Relaxed structures from a DFT study of CH3CH2C adsorbed on Sc/Si-terminated ScSi(010) (axes c < a < b)

They can include metastable forms and reference structures, such as a clean host or a free molecule. Learned potentials proposed many of the starting structures, and made any amorphous part.

A slab (C3H5Sc32Si32), relaxed in rev-vdW-DF2 with the first 32 atoms held:
72
Lattice="10.8048 0 0 -0.896 10.7675 0 0 0 25" pbc="T T F"
Sc 0.619 0.673 6
Sc 6.022 0.673 6
Sc 3.096 3.365 6
Sc 8.499 3.365 6
Sc 0.171 6.057 6
Sc 5.574 6.057 6
Sc 2.648 8.749 6
Sc 8.051 8.749 6
Si 3.321 0.673 6.562
Si 8.723 0.673 6.562
Si 0.395 3.365 6.562
Si 5.798 3.365 6.562
Si 2.873 6.057 6.562
Si 8.275 6.057 6.562
Si -0.053 8.749 6.562
Si 5.35 8.749 6.562
Si 4.559 2.019 8.182
Si 9.961 2.019 8.182
Si 1.634 4.711 8.182
Si 7.036 4.711 8.182
Si 4.111 7.403 8.182
Si 9.514 7.403 8.182
Si 1.186 10.095 8.182
Si 6.588 10.095 8.182
Sc 1.858 2.019 8.744
Sc 7.26 2.019 8.744
Sc 4.335 4.711 8.744
Sc 9.738 4.711 8.744
Sc 1.41 7.403 8.744
Sc 6.812 7.403 8.744
Sc 3.887 10.095 8.744
Sc 9.289 10.095 8.744
Sc 4.548 2.028 10.945
Sc 9.955 1.993 10.931
Sc 1.649 4.7 10.938
Sc 7.018 4.713 10.94
Sc 4.136 7.411 10.931
Sc 9.517 7.4 10.927
Sc 1.179 10.114 10.944
Sc 6.586 10.093 10.938
Si 1.848 2.02 11.514
Si 7.252 2.023 11.491
Si 4.336 4.718 11.507
Si 9.711 4.687 11.481
Si 1.43 7.433 11.475
Si 6.818 7.397 11.504
Si 3.88 10.103 11.492
Si 9.294 10.09 11.507
Si 0.217 6.017 12.97
Si 8.031 8.765 13.121
Si 0.616 0.649 13.183
Si 6.012 0.68 13.164
Si 3.097 3.365 13.181
Si 8.485 3.363 13.15
Si 5.601 6.06 13.178
Si 2.646 8.758 13.156
Sc 3.312 0.673 13.589
Sc 8.712 0.673 13.571
Sc 0.377 3.35 13.591
Sc 5.796 3.373 13.587
Sc 2.889 6.075 13.558
Sc 5.345 8.755 13.574
Sc 8.423 6.12 13.655
Sc -0.105 8.595 13.662
C -0.363 6.547 14.669
H 1.279 4.246 15.597
H 10.286 3.991 15.844
C 0.135 6.065 16.03
C 0.378 4.555 16.177
H 1.063 6.586 16.355
H 10.191 6.354 16.793
H 0.584 4.245 17.215

A slab (C3H5Sc32Si32), relaxed in rev-vdW-DF2 with the first 32 atoms held:
72
Lattice="10.8048 0 0 -0.896 10.7675 0 0 0 25" pbc="T T F"
Sc 0.619 0.673 6
Sc 6.022 0.673 6
Sc 3.096 3.365 6
Sc 8.499 3.365 6
Sc 0.171 6.057 6
Sc 5.574 6.057 6
Sc 2.648 8.749 6
Sc 8.051 8.749 6
Si 3.321 0.673 6.562
Si 8.723 0.673 6.562
Si 0.395 3.365 6.562
Si 5.798 3.365 6.562
Si 2.873 6.057 6.562
Si 8.275 6.057 6.562
Si -0.053 8.749 6.562
Si 5.35 8.749 6.562
Si 4.559 2.019 8.182
Si 9.961 2.019 8.182
Si 1.634 4.711 8.182
Si 7.036 4.711 8.182
Si 4.111 7.403 8.182
Si 9.514 7.403 8.182
Si 1.186 10.095 8.182
Si 6.588 10.095 8.182
Sc 1.858 2.019 8.744
Sc 7.26 2.019 8.744
Sc 4.335 4.711 8.744
Sc 9.738 4.711 8.744
Sc 1.41 7.403 8.744
Sc 6.812 7.403 8.744
Sc 3.887 10.095 8.744
Sc 9.289 10.095 8.744
Sc 9.968 2.012 10.924
Sc 9.504 7.411 10.925
Sc 1.178 10.106 10.924
Sc 6.597 10.091 10.925
Sc 4.545 2.043 10.981
Sc 1.653 4.701 10.969
Sc 7.014 4.724 10.979
Sc 4.124 7.387 10.97
Si 1.851 2.018 11.48
Si 7.27 2.012 11.503
Si 4.334 4.716 11.461
Si 9.739 4.712 11.481
Si 1.401 7.413 11.503
Si 6.814 7.408 11.488
Si 3.887 10.097 11.483
Si 9.29 10.094 11.482
Si 6.033 0.623 13.149
Si 0.621 0.678 13.135
Si 8.554 3.361 13.147
Si 0.125 6.065 13.141
Si 8.049 8.749 13.135
Si 2.639 8.797 13.142
Si 3.182 3.451 13.347
Si 5.502 5.97 13.335
Sc 3.316 0.725 13.571
Sc 8.736 0.663 13.573
Sc 5.883 3.297 13.629
Sc 0.454 3.369 13.565
Sc 2.807 6.116 13.638
Sc 8.228 6.058 13.573
Sc 5.354 8.696 13.57
Sc -0.067 8.764 13.571
C 4.356 4.703 14.413
C 3.942 5.153 15.799
H 3.047 5.879 15.797
H 4.74 5.776 16.245
H 2.747 3.416 16.359
C 3.547 4.044 16.781
H 4.412 3.39 16.976
H 3.201 4.459 17.74

A slab (C3H5Sc32Si32), relaxed in rev-vdW-DF2 with the first 32 atoms held:
72
Lattice="10.8048 0 0 -0.896 10.7675 0 0 0 25" pbc="T T F"
Sc 0.619 0.673 6
Sc 6.022 0.673 6
Sc 3.096 3.365 6
Sc 8.499 3.365 6
Sc 0.171 6.057 6
Sc 5.574 6.057 6
Sc 2.648 8.749 6
Sc 8.051 8.749 6
Si 3.321 0.673 6.562
Si 8.723 0.673 6.562
Si 0.395 3.365 6.562
Si 5.798 3.365 6.562
Si 2.873 6.057 6.562
Si 8.275 6.057 6.562
Si -0.053 8.749 6.562
Si 5.35 8.749 6.562
Si 4.559 2.019 8.182
Si 9.961 2.019 8.182
Si 1.634 4.711 8.182
Si 7.036 4.711 8.182
Si 4.111 7.403 8.182
Si 9.514 7.403 8.182
Si 1.186 10.095 8.182
Si 6.588 10.095 8.182
Sc 1.858 2.019 8.744
Sc 7.26 2.019 8.744
Sc 4.335 4.711 8.744
Sc 9.738 4.711 8.744
Sc 1.41 7.403 8.744
Sc 6.812 7.403 8.744
Sc 3.887 10.095 8.744
Sc 9.289 10.095 8.744
Sc 4.543 2.034 10.939
Sc 9.987 2.017 10.944
Sc 1.637 4.697 10.947
Sc 7.035 4.729 10.932
Sc 4.111 7.386 10.941
Sc 9.509 7.402 10.937
Sc 1.166 10.091 10.937
Sc 6.597 10.093 10.913
Si 1.856 2.007 11.519
Si 7.3 2.033 11.468
Si 4.331 4.712 11.507
Si 9.739 4.703 11.493
Si 1.41 7.394 11.49
Si 6.803 7.404 11.499
Si 3.874 10.066 11.49
Si 9.29 10.101 11.51
Si 5.99 0.738 12.964
Si 8.503 3.359 13.149
Si 2.637 8.728 13.147
Si 8.06 8.727 13.115
Si 0.595 0.668 13.192
Si 3.086 3.358 13.19
Si 0.173 6.047 13.164
Si 5.568 6.083 13.175
Sc 3.329 0.648 13.589
Sc 0.384 3.354 13.598
Sc 5.795 3.399 13.567
Sc 2.873 6.052 13.588
Sc 8.277 6.05 13.568
Sc -0.054 8.738 13.577
Sc 8.56 0.593 13.675
Sc 5.38 8.894 13.66
C 6.52 0.089 14.636
H 6.766 2.988 15.634
H 8.096 1.087 15.822
C 6.97 0.827 15.862
H 5.21 2.119 16.044
C 6.299 2.164 16.219
H 6.935 0.159 16.74
H 6.461 2.452 17.27

A slab (C3H5Sc32Si32), relaxed in rev-vdW-DF2 with the first 32 atoms held:
72
Lattice="10.8048 0 0 -0.896 10.7675 0 0 0 25" pbc="T T F"
Sc 0.619 0.673 6
Sc 6.022 0.673 6
Sc 3.096 3.365 6
Sc 8.499 3.365 6
Sc 0.171 6.057 6
Sc 5.574 6.057 6
Sc 2.648 8.749 6
Sc 8.051 8.749 6
Si 3.321 0.673 6.562
Si 8.723 0.673 6.562
Si 0.395 3.365 6.562
Si 5.798 3.365 6.562
Si 2.873 6.057 6.562
Si 8.275 6.057 6.562
Si -0.053 8.749 6.562
Si 5.35 8.749 6.562
Si 4.559 2.019 8.182
Si 9.961 2.019 8.182
Si 1.634 4.711 8.182
Si 7.036 4.711 8.182
Si 4.111 7.403 8.182
Si 9.514 7.403 8.182
Si 1.186 10.095 8.182
Si 6.588 10.095 8.182
Sc 1.858 2.019 8.744
Sc 7.26 2.019 8.744
Sc 4.335 4.711 8.744
Sc 9.738 4.711 8.744
Sc 1.41 7.403 8.744
Sc 6.812 7.403 8.744
Sc 3.887 10.095 8.744
Sc 9.289 10.095 8.744
Sc 4.547 2.027 10.922
Sc 1.643 4.702 10.922
Sc 7.028 4.722 10.922
Sc 4.12 7.394 10.923
Sc 9.973 2.002 10.974
Sc 9.499 7.425 10.977
Sc 1.163 10.107 10.977
Sc 6.606 10.085 10.974
Si 1.857 2.021 11.488
Si 7.249 2.029 11.504
Si 4.335 4.71 11.478
Si 9.736 4.711 11.481
Si 1.421 7.393 11.498
Si 6.81 7.403 11.488
Si 3.887 10.096 11.481
Si 9.284 10.1 11.474
Si 5.965 0.681 13.14
Si 3.094 3.364 13.131
Si 8.486 3.421 13.14
Si 0.181 6.001 13.144
Si 5.574 6.06 13.131
Si 2.705 8.743 13.144
Si 0.53 0.575 13.381
Si 8.142 8.847 13.38
Sc 3.264 0.674 13.57
Sc 8.639 0.75 13.637
Sc 0.4 3.309 13.564
Sc 5.781 3.381 13.567
Sc 2.885 6.045 13.57
Sc 8.27 6.113 13.57
Sc 0.036 8.667 13.609
Sc 5.406 8.749 13.565
C 9.303 10.083 14.419
H 7.921 0.192 15.922
H 9.147 1.519 15.924
C 9.117 10.255 15.933
C 8.917 0.5 16.31
H 8.859 9.287 16.403
H -0.742 10.589 16.403
H 8.791 0.615 17.397

A slab (C3H5Sc32Si32), relaxed in rev-vdW-DF2 with the first 32 atoms held:
72
Lattice="10.8048 0 0 -0.896 10.7675 0 0 0 25" pbc="T T F"
Sc 0.619 0.673 6
Sc 6.022 0.673 6
Sc 3.096 3.365 6
Sc 8.499 3.365 6
Sc 0.171 6.057 6
Sc 5.574 6.057 6
Sc 2.648 8.749 6
Sc 8.051 8.749 6
Si 3.321 0.673 6.562
Si 8.723 0.673 6.562
Si 0.395 3.365 6.562
Si 5.798 3.365 6.562
Si 2.873 6.057 6.562
Si 8.275 6.057 6.562
Si -0.053 8.749 6.562
Si 5.35 8.749 6.562
Si 4.559 2.019 8.182
Si 9.961 2.019 8.182
Si 1.634 4.711 8.182
Si 7.036 4.711 8.182
Si 4.111 7.403 8.182
Si 9.514 7.403 8.182
Si 1.186 10.095 8.182
Si 6.588 10.095 8.182
Sc 1.858 2.019 8.744
Sc 7.26 2.019 8.744
Sc 4.335 4.711 8.744
Sc 9.738 4.711 8.744
Sc 1.41 7.403 8.744
Sc 6.812 7.403 8.744
Sc 3.887 10.095 8.744
Sc 9.289 10.095 8.744
Sc 9.972 2.069 10.94
Sc 7.039 4.667 10.948
Sc 4.062 7.388 10.94
Sc 9.518 7.399 10.915
Sc 1.23 10.095 10.948
Sc 6.567 10.114 10.904
Sc 4.579 2 10.957
Sc 1.622 4.721 10.955
Si 6.756 7.341 11.418
Si 9.346 10.156 11.418
Si 1.872 2.021 11.494
Si 7.283 2.006 11.543
Si 4.334 4.696 11.494
Si 9.721 4.725 11.542
Si 1.394 7.418 11.542
Si 3.901 10.072 11.543
Si 8.019 8.779 12.752
Si 0.634 0.677 13.153
Si 6.043 0.653 13.204
Si 3.102 3.359 13.173
Si 8.503 3.374 13.213
Si 5.57 6.041 13.152
Si 0.162 6.065 13.18
Si 2.64 8.744 13.213
Sc 8.764 0.56 13.612
Sc 3.324 0.668 13.602
Sc 0.401 3.36 13.595
Sc 5.803 3.361 13.601
Sc 2.878 6.051 13.595
Sc 5.468 8.717 13.613
Sc 8.27 6.271 13.666
Sc -0.267 8.735 13.667
C 8.291 8.523 14.551
H 6.435 9.032 15.723
C 7.561 9.195 15.693
H 7.642 10.33 15.727
C 8.052 8.732 17.073
H 7.91 7.645 17.169
H 9.127 8.942 17.171
H 7.513 9.236 17.89
